Relaxed point defects in CdP2 (P43212)

Each is one defect in a periodic cell, named by the atoms that it adds and removes. Nearby atoms may have rearranged, and its site needn't be the most stable one. Unless it was free, the lattice is the bulk crystal's, which may come from another functional.

Ag in place of one Cd atom (AgCd31P64, charge +2, atomic moments summing to 0.5 μB), relaxed in r2SCAN:
96
Lattice="10.6348 0 0 0 10.6348 0 0 0 19.8384" pbc="T T T"
Cd 8.62 0.822 0.939
Cd 3.334 0.865 0.989
Cd 3.321 6.13 0.96
Cd 8.643 6.145 0.956
P 1.531 4.291 1.318
P 6.832 4.304 1.283
P 6.835 9.617 1.298
P 1.527 9.664 1.361
P 7.839 2.786 2.474
P 5.21 5.185 2.497
P 10.513 5.163 2.485
P 2.536 8.1 2.479
P 7.901 8.135 2.463
P 5.208 10.501 2.497
P 10.525 10.548 2.535
P 2.488 2.773 2.562
P 9.534 3.574 3.6
P 4.181 3.656 3.646
P 4.201 8.965 3.639
P 9.533 9 3.683
Cd 5.981 1.813 4.026
Cd 0.666 7.12 4.019
Cd 6.034 7.147 3.996
Ag 0.627 1.853 4.096
Cd 3.504 4.62 5.91
Cd 8.87 4.564 5.897
Cd 3.519 9.914 5.907
Cd 8.831 9.97 5.922
P 1.681 1.07 6.208
P 7.017 6.412 6.233
P 6.978 1.11 6.262
P 1.661 6.417 6.259
P 0.173 0.106 7.41
P 5.475 0.072 7.422
P 2.549 2.721 7.4
P 0.162 5.391 7.426
P 5.492 5.403 7.39
P 2.562 8.047 7.441
P 7.89 8.051 7.435
P 7.872 2.733 7.451
P 1.068 3.747 8.598
P 6.364 3.772 8.604
P 1.047 9.077 8.586
P 6.378 9.074 8.602
Cd 4.525 1.962 8.953
Cd 9.85 1.97 8.969
Cd 4.536 7.274 8.953
Cd 9.851 7.281 8.965
Cd 1.985 4.502 10.875
Cd 7.283 4.5 10.884
Cd 1.966 9.821 10.869
Cd 7.296 9.823 10.877
P 3.775 1.03 11.207
P 9.1 1.03 11.216
P 3.788 6.347 11.208
P 9.09 6.346 11.211
P 0.089 0.127 12.409
P 5.405 0.13 12.397
P 2.749 2.536 12.38
P 8.064 2.536 12.385
P 0.089 5.445 12.399
P 5.403 5.449 12.415
P 2.744 7.854 12.374
P 8.063 7.857 12.385
P 1.121 1.635 13.569
P 6.433 1.633 13.569
P 1.118 6.952 13.565
P 6.431 6.962 13.573
Cd 4.631 3.476 13.919
Cd 9.941 3.483 13.916
Cd 4.613 8.81 13.916
Cd 9.946 8.799 13.92
Cd 1.819 0.708 15.835
Cd 7.14 0.691 15.829
Cd 1.822 6.015 15.831
Cd 7.151 6.029 15.831
P 3.668 4.209 16.171
P 8.989 4.211 16.181
P 3.662 9.525 16.196
P 8.99 9.527 16.181
P 5.168 5.249 17.339
P 10.493 5.243 17.348
P 10.484 10.569 17.348
P 2.765 2.589 17.37
P 8.082 2.584 17.363
P 2.766 7.897 17.382
P 8.094 7.9 17.374
P 5.166 10.559 17.361
P 4.266 1.56 18.548
P 9.591 1.568 18.541
P 4.28 6.867 18.548
P 9.597 6.871 18.546
Cd 0.802 3.366 18.879
Cd 6.11 3.36 18.857
Cd 0.798 8.704 18.884
Cd 6.126 8.672 18.871

One P vacancy (Cd32P63, atomic moments summing to 0.5 μB), relaxed in r2SCAN:
95
Lattice="10.6348 0 0 0 10.6348 0 0 0 19.8384" pbc="T T T"
Cd 3.33 0.821 0.953
Cd 8.654 0.823 0.96
Cd 3.338 6.141 0.958
Cd 8.652 6.14 0.952
P 1.525 4.298 1.292
P 6.839 4.297 1.296
P 1.519 9.612 1.296
P 6.839 9.618 1.294
P 2.558 2.793 2.462
P 7.877 2.795 2.464
P 5.217 5.199 2.499
P 10.536 5.199 2.492
P 2.557 8.111 2.466
P 7.877 8.113 2.459
P 5.214 10.517 2.496
P 10.535 10.514 2.499
P 4.179 3.697 3.665
P 9.502 3.697 3.661
P 4.182 9.013 3.664
P 9.5 9.01 3.663
Cd 0.678 1.855 4.002
Cd 5.994 1.857 4.003
Cd 0.678 7.169 4.008
Cd 5.998 7.175 4
Cd 8.794 4.642 5.926
Cd 3.464 4.652 5.926
Cd 3.463 9.964 5.926
Cd 8.788 9.967 5.922
P 1.625 1.145 6.268
P 6.951 1.145 6.264
P 1.626 6.471 6.282
P 6.958 6.464 6.256
P 0.113 0.129 7.436
P 5.447 0.102 7.425
P 0.128 5.419 7.439
P 5.451 5.431 7.418
P 2.526 2.77 7.467
P 7.863 2.762 7.469
P 2.514 8.099 7.488
P 7.857 8.083 7.463
P 1.023 3.796 8.643
P 6.357 3.813 8.62
P 0.986 9.136 8.647
P 6.35 9.12 8.63
Cd 4.524 2.008 8.944
Cd 9.804 1.969 9.043
Cd 4.51 7.301 8.962
Cd 9.805 7.282 8.977
Cd 2.219 9.801 10.774
Cd 1.987 4.437 10.931
Cd 7.295 4.504 10.892
Cd 7.348 9.894 10.862
P 3.846 1.08 11.221
P 3.772 6.343 11.221
P 9.123 6.319 11.241
P 9.184 0.986 11.302
P 8.096 2.514 12.339
P 5.442 0.132 12.413
P 5.399 5.443 12.415
P 2.766 7.868 12.392
P 8.074 7.85 12.366
P 2.682 2.437 12.459
P 0.097 5.406 12.452
P 1.036 1.31 13.352
P 6.467 1.662 13.552
P 1.148 6.935 13.566
P 6.443 6.946 13.578
Cd 10.082 3.283 13.921
Cd 4.612 3.452 13.901
Cd 4.659 8.807 13.939
Cd 9.883 8.57 14.062
Cd 1.821 0.728 15.702
Cd 7.138 0.735 15.827
Cd 1.86 6.004 15.847
Cd 7.179 5.966 15.821
P 9.034 4.165 16.138
P 3.694 4.196 16.166
P 3.67 9.527 16.17
P 8.987 9.559 16.193
P 2.775 2.56 17.335
P 5.195 5.227 17.336
P 10.509 5.226 17.325
P 5.18 10.55 17.33
P 10.529 10.563 17.331
P 8.112 2.581 17.375
P 2.789 7.894 17.37
P 8.099 7.888 17.354
P 4.271 1.537 18.526
P 9.613 1.533 18.54
P 9.604 6.85 18.522
P 4.295 6.853 18.535
Cd 0.824 3.343 18.861
Cd 6.122 3.341 18.873
Cd 0.812 8.668 18.866
Cd 6.127 8.672 18.866

One interstitial H atom (Cd32HP64, charge -1), loosely relaxed in r2SCAN:
97
Lattice="10.6348 0 0 0 10.6348 0 0 0 19.8384" pbc="T T T"
Cd 3.36 0.814 0.945
Cd 8.668 0.825 0.963
Cd 3.353 6.135 0.955
Cd 8.67 6.126 0.959
P 1.539 4.294 1.28
P 6.857 4.293 1.296
P 1.551 9.605 1.303
P 6.859 9.615 1.295
P 2.577 2.791 2.447
P 7.898 2.796 2.468
P 5.234 5.193 2.494
P 10.56 5.192 2.493
P 2.585 8.103 2.471
P 7.9 8.109 2.453
P 5.237 10.515 2.495
P 10.559 10.511 2.492
P 4.194 3.693 3.658
P 9.528 3.693 3.664
P 4.209 9.009 3.663
P 9.525 9.007 3.655
Cd 0.703 1.852 3.998
Cd 6.011 1.86 3.998
Cd 0.699 7.166 4.006
Cd 6.021 7.172 3.992
Cd 3.485 4.654 5.919
Cd 8.837 4.652 5.927
Cd 3.485 9.971 5.915
Cd 8.832 9.968 5.916
P 6.997 1.145 6.232
P 6.994 6.463 6.231
P 1.655 1.149 6.253
P 1.651 6.472 6.266
P 0.151 0.123 7.427
P 5.484 0.106 7.378
P 7.885 2.771 7.441
P 0.166 5.425 7.442
P 5.476 5.441 7.386
P 7.886 8.085 7.439
P 2.565 2.769 7.454
P 2.549 8.102 7.462
P 1.089 3.814 8.649
P 6.365 3.813 8.577
P 1.054 9.145 8.64
P 6.366 9.116 8.583
Cd 4.564 1.972 8.943
Cd 9.864 2.02 8.976
Cd 4.523 7.31 8.953
Cd 9.854 7.324 8.964
Cd 7.264 4.525 10.856
Cd 7.271 9.824 10.862
Cd 2.046 9.933 10.906
Cd 2.112 4.372 10.977
P 9.062 1.018 11.173
P 3.846 1.097 11.189
P 3.791 6.37 11.203
P 9.1 6.352 11.192
P 8.019 2.531 12.314
P 0.124 5.458 12.345
P 0.025 0.063 12.377
P 5.418 0.132 12.384
P 5.4 5.462 12.409
P 8.054 7.848 12.362
P 2.743 7.873 12.361
P 2.704 2.414 12.468
P 6.448 1.633 13.56
P 1.139 6.935 13.561
P 6.44 6.957 13.565
Cd 4.568 3.438 13.822
Cd 9.824 3.644 13.835
Cd 9.932 8.743 13.885
Cd 4.63 8.811 13.879
P 0.419 1.431 14.009
H 9.894 0.996 14.736
Cd 7.229 0.673 15.788
Cd 1.879 5.978 15.811
Cd 7.153 6.025 15.829
Cd 1.903 0.641 15.878
P 3.728 4.18 16.161
P 8.986 4.214 16.176
P 3.727 9.491 16.176
P 9.055 9.49 16.2
P 5.206 5.222 17.346
P 10.514 5.22 17.319
P 5.232 10.543 17.325
P 2.819 2.563 17.365
P 8.122 2.559 17.362
P 2.797 7.875 17.373
P 8.126 7.873 17.383
P 10.533 10.502 17.417
P 4.326 1.525 18.532
P 9.618 1.528 18.549
P 4.306 6.849 18.541
P 9.624 6.824 18.545
Cd 0.83 3.337 18.846
Cd 6.162 3.34 18.864
Cd 0.824 8.618 18.905
Cd 6.154 8.661 18.865

One interstitial Mg atom (Cd32MgP64), relaxed in r2SCAN:
97
Lattice="10.6348 0 0 0 10.6348 0 0 0 19.8384" pbc="T T T"
Cd 3.403 6.143 0.837
Cd 3.284 0.704 0.882
Cd 8.616 0.8 0.916
Cd 8.651 6.159 0.947
P 1.581 4.291 1.242
P 6.91 4.283 1.256
P 1.509 9.521 1.3
P 6.814 9.607 1.259
P 2.555 2.711 2.373
P 7.911 2.778 2.444
P 5.268 5.184 2.413
P 7.812 8.092 2.446
P 10.547 10.543 2.414
P 10.588 5.221 2.474
P 2.502 7.988 2.526
P 5.177 10.488 2.45
P 4.224 3.639 3.569
P 9.539 3.696 3.642
Mg 2.375 5.504 3.597
P 4.16 8.961 3.648
P 9.365 9.143 3.613
Cd 0.685 1.845 3.975
Cd 6.049 1.778 3.952
Cd 5.941 7.134 4.008
Cd 0.379 7.392 4.185
Cd 8.79 4.648 5.902
Cd 3.484 9.959 5.901
Cd 3.596 4.571 6.041
Cd 8.778 9.983 5.96
P 1.647 1.128 6.238
P 6.945 1.141 6.253
P 1.632 6.42 6.264
P 6.959 6.453 6.258
P 0.149 0.085 7.414
P 5.448 0.086 7.42
P 7.872 2.762 7.44
P 0.111 5.379 7.443
P 2.549 2.732 7.475
P 5.485 5.427 7.486
P 2.568 8.083 7.45
P 7.873 8.074 7.457
P 1.034 3.769 8.622
P 6.377 3.77 8.633
P 1.05 9.097 8.604
P 6.359 9.104 8.613
Cd 9.833 1.968 8.941
Cd 4.538 1.966 8.962
Cd 4.523 7.327 8.978
Cd 9.846 7.304 8.954
Cd 1.998 4.494 10.866
Cd 7.328 4.501 10.873
Cd 1.994 9.815 10.862
Cd 7.317 9.816 10.864
P 3.807 1.015 11.208
P 9.126 1.019 11.201
P 3.805 6.334 11.208
P 9.13 6.342 11.206
P 0.113 0.121 12.399
P 5.433 0.118 12.401
P 2.774 2.523 12.37
P 8.092 2.524 12.367
P 0.116 5.438 12.401
P 5.434 5.437 12.401
P 2.77 7.842 12.369
P 8.091 7.846 12.37
P 1.146 1.625 13.564
P 6.466 1.624 13.561
P 1.147 6.942 13.566
P 6.464 6.944 13.564
Cd 4.659 3.46 13.9
Cd 9.974 3.462 13.898
Cd 4.656 8.78 13.896
Cd 9.976 8.781 13.901
Cd 1.849 0.666 15.816
Cd 7.184 0.661 15.805
Cd 1.859 5.98 15.814
Cd 7.181 5.98 15.809
P 9.011 4.17 16.15
P 3.69 9.497 16.142
P 3.696 4.17 16.156
P 9.02 9.489 16.156
P 8.106 2.545 17.344
P 5.21 5.196 17.311
P 10.51 5.209 17.314
P 2.789 7.875 17.341
P 8.115 7.863 17.346
P 5.197 10.534 17.3
P 10.518 10.522 17.329
P 2.795 2.546 17.352
P 4.299 1.506 18.518
P 9.606 1.514 18.517
P 9.613 6.826 18.517
P 4.329 6.856 18.469
Cd 0.811 3.316 18.824
Cd 6.156 8.669 18.834
Cd 6.144 3.313 18.863
Cd 0.811 8.629 18.857

One interstitial Al atom (AlCd32P64, charge +3), loosely relaxed in r2SCAN:
97
Lattice="10.6348 0 0 0 10.6348 0 0 0 19.8384" pbc="T T T"
Cd 8.327 0.169 0.373
Cd 3.382 0.81 0.928
Cd 3.484 6.232 0.994
Cd 8.701 6.153 0.974
Al 10.094 2.224 1.237
P 6.905 4.3 1.245
P 1.573 9.621 1.212
P 6.642 9.316 1.327
P 1.272 3.954 1.408
P 10.557 10.623 2.307
P 8.02 2.768 2.37
P 5.277 5.125 2.495
P 2.497 8.119 2.47
P 7.91 8.065 2.54
P 5.192 10.456 2.505
P 2.576 2.638 2.589
P 10.517 5.192 2.603
P 9.448 9.225 3.604
P 4.214 3.643 3.67
P 4.139 8.978 3.687
P 9.47 3.704 3.783
Cd 6.003 1.755 4.035
Cd 5.961 7.135 4.068
Cd 0.611 7.327 4.08
Cd 0.666 1.854 4.21
Cd 3.477 4.641 5.944
Cd 3.492 9.931 5.977
Cd 8.812 9.984 5.994
Cd 8.763 4.658 6.057
P 1.632 6.469 6.25
P 1.656 1.086 6.344
P 6.986 1.156 6.283
P 6.938 6.448 6.286
P 5.458 0.123 7.422
P 0.139 5.437 7.435
P 0.127 0.089 7.497
P 2.541 2.763 7.472
P 7.844 2.766 7.517
P 5.427 5.425 7.453
P 2.534 8.068 7.479
P 7.852 8.079 7.458
P 1.039 3.813 8.624
P 6.355 9.133 8.616
P 6.325 3.807 8.653
P 1.036 9.094 8.66
Cd 4.51 1.99 8.987
Cd 9.842 2.01 9.008
Cd 4.519 7.324 8.99
Cd 9.823 7.309 8.986
Cd 1.994 4.526 10.882
Cd 7.305 4.52 10.897
Cd 1.995 9.831 10.901
Cd 7.312 9.839 10.881
P 3.802 1.027 11.226
P 9.118 1.038 11.234
P 3.8 6.358 11.228
P 9.106 6.359 11.227
P 0.108 0.143 12.422
P 5.434 0.138 12.418
P 2.763 2.544 12.37
P 8.083 2.547 12.391
P 0.101 5.461 12.406
P 5.427 5.465 12.418
P 2.764 7.865 12.386
P 8.081 7.872 12.393
P 6.465 1.644 13.585
P 1.136 1.66 13.572
P 1.123 6.978 13.559
P 6.455 6.972 13.58
Cd 4.664 3.471 13.856
Cd 9.965 3.494 13.892
Cd 4.655 8.803 13.887
Cd 9.958 8.822 13.915
Cd 1.902 5.98 15.726
Cd 1.892 0.645 15.752
Cd 7.195 0.712 15.828
Cd 7.187 6.023 15.804
P 3.72 4.164 16.117
P 9.023 4.2 16.178
P 3.72 9.495 16.163
P 9.056 9.562 16.231
P 2.855 2.515 17.298
P 5.199 5.201 17.297
P 10.503 5.323 17.271
P 2.782 7.857 17.303
P 5.219 10.53 17.342
P 8.128 2.614 17.415
P 8.133 7.916 17.385
P 10.584 10.56 17.386
P 4.331 1.526 18.539
P 4.236 6.775 18.486
P 9.653 1.596 18.583
Cd 1.063 3.601 18.648
P 9.624 6.873 18.56
Cd 0.871 8.61 18.828
Cd 6.059 8.554 18.77
Cd 6.119 3.361 18.852

One interstitial Al atom (AlCd32P64, charge -1), relaxed in r2SCAN:
97
Lattice="10.6348 0 0 0 10.6348 0 0 0 19.8384" pbc="T T T"
Cd 3.28 0.582 0.784
Cd 8.736 0.861 0.998
Cd 3.56 6.152 1.02
Cd 8.728 6.198 0.977
P 1.316 4.503 1.135
P 1.499 9.442 1.341
P 6.841 9.685 1.291
P 6.995 4.384 1.43
P 1.41 2.348 1.542
Al 3.573 3.39 1.513
P 7.859 8.15 2.45
P 7.973 2.816 2.529
P 2.603 8.029 2.544
P 10.546 10.433 2.542
P 5.193 10.578 2.482
P 10.506 5.265 2.611
P 5.469 5.335 2.682
P 4.359 3.748 3.69
P 9.476 8.963 3.692
P 4.211 9.063 3.682
P 9.571 3.701 3.761
Cd 0.767 1.857 3.978
Cd 6.065 1.895 4.029
Cd 0.691 7.182 4.094
Cd 6.084 7.334 4.117
Cd 3.521 4.655 5.903
Cd 3.52 9.99 5.939
Cd 8.819 9.967 5.931
Cd 8.823 4.699 5.959
P 1.704 1.183 6.248
P 6.994 1.146 6.286
P 1.683 6.47 6.315
P 7.012 6.516 6.325
P 0.181 0.143 7.392
P 5.484 5.462 7.441
P 5.485 0.131 7.453
P 2.575 2.8 7.475
P 7.881 2.789 7.472
P 0.169 5.455 7.478
P 2.581 8.114 7.483
P 7.902 8.125 7.54
P 1.057 3.805 8.646
P 6.372 3.825 8.631
P 1.07 9.169 8.62
P 6.369 9.146 8.67
Cd 4.536 2.014 8.979
Cd 9.851 1.993 8.953
Cd 4.542 7.327 8.981
Cd 9.884 7.35 9.01
Cd 1.988 4.501 10.909
Cd 7.32 4.527 10.885
Cd 7.315 9.842 10.92
Cd 2.001 9.862 10.888
P 9.129 1.037 11.208
P 3.811 1.055 11.235
P 3.803 6.334 11.204
P 9.13 6.36 11.235
P 2.76 7.852 12.342
P 0.107 0.141 12.421
P 5.429 0.152 12.436
P 2.77 2.547 12.413
P 8.092 2.546 12.365
P 5.426 5.449 12.415
P 0.107 5.453 12.439
P 8.087 7.859 12.401
P 1.128 1.647 13.589
P 6.478 1.655 13.581
P 1.156 6.965 13.575
P 6.451 6.955 13.581
Cd 4.664 3.484 13.949
Cd 9.937 3.478 13.948
Cd 4.635 8.776 13.879
Cd 9.97 8.796 13.943
Cd 1.791 0.64 15.835
Cd 1.841 5.96 15.826
Cd 7.157 0.742 15.874
Cd 7.096 5.991 15.86
P 3.603 9.431 16.088
P 3.688 4.171 16.197
P 8.874 4.152 16.157
P 8.971 9.513 16.169
P 10.42 5.227 17.215
P 5.144 10.453 17.196
P 2.773 2.51 17.336
P 5.171 5.197 17.406
P 2.739 7.848 17.36
P 8.068 7.884 17.365
P 10.449 10.55 17.357
P 7.934 2.619 17.482
P 4.283 1.399 18.427
P 9.512 1.561 18.517
P 9.588 6.822 18.489
P 4.271 6.877 18.521
Cd 0.741 3.334 18.713
Cd 0.775 8.638 18.856
Cd 6.117 8.699 18.864
Cd 5.582 3.451 19.329

One interstitial Al atom (AlCd32P64, atomic moments summing to 0.4 μB), relaxed in r2SCAN:
97
Lattice="10.6348 0 0 0 10.6348 0 0 0 19.8384" pbc="T T T"
Cd 3.293 0.617 0.815
Cd 8.731 0.829 0.975
Cd 3.51 6.167 1.025
Cd 8.661 6.176 0.955
P 1.316 4.499 1.13
P 1.502 9.464 1.337
P 6.836 9.675 1.296
P 6.92 4.32 1.353
P 1.349 2.321 1.562
Al 3.419 3.36 1.814
P 7.847 8.136 2.45
P 7.957 2.799 2.483
P 2.586 8.042 2.547
P 10.531 10.428 2.541
P 5.191 10.563 2.496
P 5.404 5.284 2.622
P 10.471 5.281 2.575
P 9.529 3.72 3.721
P 4.202 9.047 3.69
P 9.462 8.954 3.691
P 4.416 3.74 3.825
Cd 0.693 1.849 4.021
Cd 6.112 1.845 4.032
Cd 0.675 7.181 4.093
Cd 6.063 7.291 4.09
Cd 3.511 9.979 5.949
Cd 8.818 9.955 5.941
Cd 3.508 4.682 5.988
Cd 8.805 4.686 5.959
P 7 1.135 6.296
P 1.692 1.176 6.251
P 1.662 6.47 6.311
P 6.988 6.498 6.313
P 0.17 0.14 7.4
P 5.478 0.127 7.449
P 2.56 2.791 7.483
P 7.878 2.784 7.476
P 0.15 5.444 7.468
P 5.481 5.464 7.471
P 2.566 8.106 7.485
P 7.884 8.11 7.519
P 1.043 3.806 8.648
P 6.371 3.816 8.64
P 1.055 9.161 8.622
P 6.364 9.143 8.66
Cd 4.532 2.008 8.982
Cd 9.844 1.992 8.966
Cd 4.532 7.338 8.996
Cd 9.864 7.341 9.001
Cd 1.985 4.513 10.906
Cd 7.315 4.528 10.893
Cd 7.308 9.842 10.913
Cd 1.989 9.855 10.89
P 9.122 1.035 11.217
P 3.8 1.051 11.231
P 3.794 6.351 11.218
P 9.122 6.363 11.234
P 0.103 0.141 12.427
P 5.418 0.15 12.429
P 2.763 2.55 12.404
P 8.085 2.546 12.372
P 0.104 5.461 12.434
P 5.421 5.46 12.417
P 2.759 7.866 12.366
P 8.08 7.865 12.398
P 1.131 1.647 13.592
P 6.463 1.655 13.577
P 1.147 6.971 13.579
P 6.442 6.971 13.578
Cd 4.656 3.489 13.927
Cd 9.948 3.48 13.922
Cd 4.63 8.798 13.905
Cd 9.964 8.798 13.932
Cd 1.826 0.659 15.835
Cd 7.161 0.688 15.821
Cd 1.863 6.001 15.819
Cd 7.109 6.023 15.837
P 8.908 4.192 16.131
P 3.699 4.195 16.179
P 3.655 9.475 16.155
P 8.99 9.512 16.174
P 10.434 5.262 17.213
P 2.8 2.548 17.34
P 5.181 10.511 17.276
P 8.023 2.577 17.375
P 5.185 5.221 17.375
P 2.768 7.868 17.385
P 8.074 7.896 17.368
P 10.481 10.55 17.351
P 4.304 1.492 18.487
P 9.557 1.56 18.509
P 9.584 6.833 18.502
P 4.29 6.862 18.546
Cd 0.766 3.377 18.676
Cd 0.781 8.637 18.864
Cd 6.128 8.692 18.879
Cd 6.064 3.349 18.973

One interstitial Al atom (AlCd32P64, charge +2, atomic moments summing to 0.5 μB), loosely relaxed in r2SCAN:
97
Lattice="10.6348 0 0 0 10.6348 0 0 0 19.8384" pbc="T T T"
Al 3.631 3.611 0.009
Cd 3.348 0.617 0.948
Cd 8.631 0.803 0.986
Cd 8.656 6.167 0.972
Cd 3.36 6.281 0.999
P 6.883 4.294 1.324
P 1.463 4.364 1.31
P 1.492 9.549 1.308
P 6.83 9.606 1.305
P 2.601 2.815 2.355
P 7.888 2.779 2.492
P 5.23 5.197 2.492
P 2.53 8.101 2.543
P 7.869 8.112 2.477
P 5.22 10.497 2.532
P 10.528 10.501 2.488
P 10.493 5.229 2.563
P 4.185 3.691 3.639
P 9.521 3.672 3.686
P 4.183 9 3.701
P 9.482 9.024 3.675
Cd 0.673 1.803 4.019
Cd 5.997 1.849 4.039
Cd 6.006 7.181 4.041
Cd 0.638 7.205 4.103
Cd 3.471 4.63 5.938
Cd 8.784 9.963 5.949
Cd 8.807 4.619 5.972
Cd 3.489 9.942 5.97
P 1.664 1.129 6.258
P 6.951 1.132 6.278
P 1.644 6.442 6.29
P 6.969 6.432 6.26
P 0.141 0.105 7.412
P 5.453 0.094 7.447
P 5.452 5.409 7.416
P 7.855 2.745 7.482
P 2.549 2.754 7.461
P 0.136 5.411 7.45
P 2.543 8.065 7.484
P 7.858 8.065 7.457
P 1.041 3.783 8.629
P 6.345 3.794 8.628
P 1.028 9.117 8.621
P 6.358 9.099 8.63
Cd 4.515 1.983 8.975
Cd 9.84 1.971 8.974
Cd 4.524 7.286 8.973
Cd 9.826 7.306 8.974
Cd 2 4.498 10.88
Cd 7.304 4.508 10.882
Cd 1.988 9.826 10.879
Cd 7.321 9.812 10.882
P 3.798 1.026 11.225
P 9.135 1.012 11.233
P 3.81 6.331 11.229
P 9.114 6.344 11.226
P 0.124 0.127 12.443
P 5.427 0.124 12.404
P 2.77 2.533 12.395
P 8.083 2.526 12.371
P 0.111 5.438 12.405
P 5.426 5.435 12.438
P 2.761 7.842 12.374
P 8.082 7.845 12.4
P 1.146 1.649 13.599
P 6.46 1.629 13.566
P 1.148 6.935 13.576
P 6.449 6.953 13.594
Cd 4.648 3.455 13.917
Cd 9.959 3.475 13.884
Cd 4.638 8.794 13.883
Cd 9.983 8.771 13.907
Cd 7.222 0.622 15.753
Cd 1.821 0.658 15.837
Cd 1.867 5.978 15.814
Cd 7.199 5.987 15.812
P 3.709 4.168 16.217
P 9.018 4.167 16.156
P 3.688 9.503 16.169
P 9.042 9.466 16.181
P 8.118 2.515 17.314
P 10.517 5.2 17.325
P 5.246 10.476 17.292
P 5.215 5.214 17.362
P 2.795 7.869 17.361
P 8.13 7.851 17.376
P 10.52 10.512 17.368
P 2.833 2.585 17.502
P 4.381 1.445 18.548
P 9.567 1.477 18.547
P 9.623 6.812 18.549
P 4.312 6.866 18.531
Cd 0.635 3.332 18.91
Cd 6.298 3.344 18.856
Cd 0.821 8.613 18.869
Cd 6.185 8.64 18.882
